Relaxed structures: Pm-3m NiAl(110) on Fm-3m Fe3Al(110)

2 cells of NiAl(110) on 1 of Fe3Al(110), with [1-10] along [1-10]; the film is strained by +0.7% and +0.7% in the plane and −0.2% along its normal. The learned potential PET-MAD placed the film on the substrate, for up to three pairs of terminations. DFT then relaxed up to 6 Å on each side of the interface, with the rest of the substrate held and the rest of the film rigid, and the same atoms of each slab alone.

The interface (18 Al, 18 Fe and 12 Ni atoms), relaxed in r2SCAN+rVV10:
48
Lattice="4.0691 0 0 0 5.7546 0 0 0 35.84" pbc="T T F"
Al 2.035 0 6.762
Fe 0 1.439 6.762
Fe 2.035 2.877 6.762
Fe 0 4.316 6.762
Fe 0 0 8.796
Fe 2.035 1.439 8.796
Al 0 2.877 8.796
Fe 2.035 4.316 8.796
Al 2.035 0 10.831
Fe 0 1.439 10.831
Fe 2.035 2.877 10.831
Fe 0 4.316 10.831
Fe 0 0 12.87
Fe 2.035 1.444 12.871
Al 0 2.878 12.868
Fe 2.035 4.311 12.871
Al 2.035 0.001 14.906
Fe 0 1.437 14.903
Fe 2.035 2.878 14.91
Fe 0 4.319 14.903
Fe 0 0.001 16.902
Fe 2.034 1.447 16.951
Al 4.069 2.878 16.965
Fe 2.034 4.309 16.951
Al 2.032 0.001 18.973
Ni 4.066 1.442 19.01
Al 2.032 2.879 19.033
Ni 4.066 4.315 19.01
Al 4.065 0.002 21.012
Ni 2.03 1.429 21.005
Al 4.065 2.879 21.014
Ni 2.03 4.329 21.005
Al 2.03 0.002 23.031
Ni 4.064 1.441 23.031
Al 2.03 2.879 23.025
Ni 4.064 4.316 23.031
Al 4.064 0.002 25.048
Al 4.064 2.879 25.048
Ni 2.03 1.44 25.057
Ni 2.03 4.317 25.057
Ni 4.065 1.44 27.017
Ni 4.065 4.317 27.017
Al 2.03 0.002 27.071
Al 2.03 2.88 27.071
Ni 2.03 1.441 28.985
Ni 2.03 4.318 28.985
Al 4.065 0.003 29.118
Al 4.065 2.88 29.118

The strained slab of Pm-3m NiAl(110) alone (12 Al and 12 Ni atoms), relaxed in r2SCAN+rVV10:
24
Lattice="4.0691 0 0 0 5.7546 0 0 0 24" pbc="T T F"
Al 2.03 0 6.866
Al 2.03 2.877 6.866
Ni 4.064 1.439 7.061
Ni 4.064 4.316 7.061
Al 4.064 0 8.958
Ni 2.03 1.439 8.976
Al 4.064 2.877 8.958
Ni 2.03 4.316 8.976
Al 2.03 0 10.982
Ni 4.064 1.439 10.965
Al 2.03 2.877 10.982
Ni 4.064 4.316 10.965
Al 4.064 0 12.999
Ni 2.03 1.438 13.008
Al 4.064 2.877 12.999
Ni 2.03 4.316 13.008
Al 2.03 0.001 15.023
Ni 4.065 1.438 14.969
Al 2.03 2.878 15.023
Ni 4.065 4.316 14.969
Ni 2.03 1.439 16.937
Ni 2.03 4.316 16.937
Al 4.065 0.001 17.07
Al 4.065 2.878 17.07
